Relaxed surfaces of AgMg2B2 (R-3m)

Miller indices refer to the conventional cell with roughly a = 3.1 Å, c = 23.3 Å. A slab's termination, or an adsorbate's site, needn't be the most stable one. Unless it was free, the lattice is the bulk crystal's, which may come from another functional.

A (0001) slab (2 Ag, 4 B and 4 Mg atoms), relaxed in r2SCAN+rVV10 with the first 4 atoms held:
10
Lattice="3.0826 0 0 -1.5413 2.6696 0 0 0 28.0125" pbc="T T F"
B 0 0 11.161
B 0 1.78 11.194
Mg 1.541 0.89 12.858
Ag 0 1.78 15.154
Ag 0 0 7.333
Mg 1.541 0.89 9.517
Mg 0 0 17.48
B 0 1.78 19.147
B 1.541 0.89 19.171
Mg 0 0 20.847
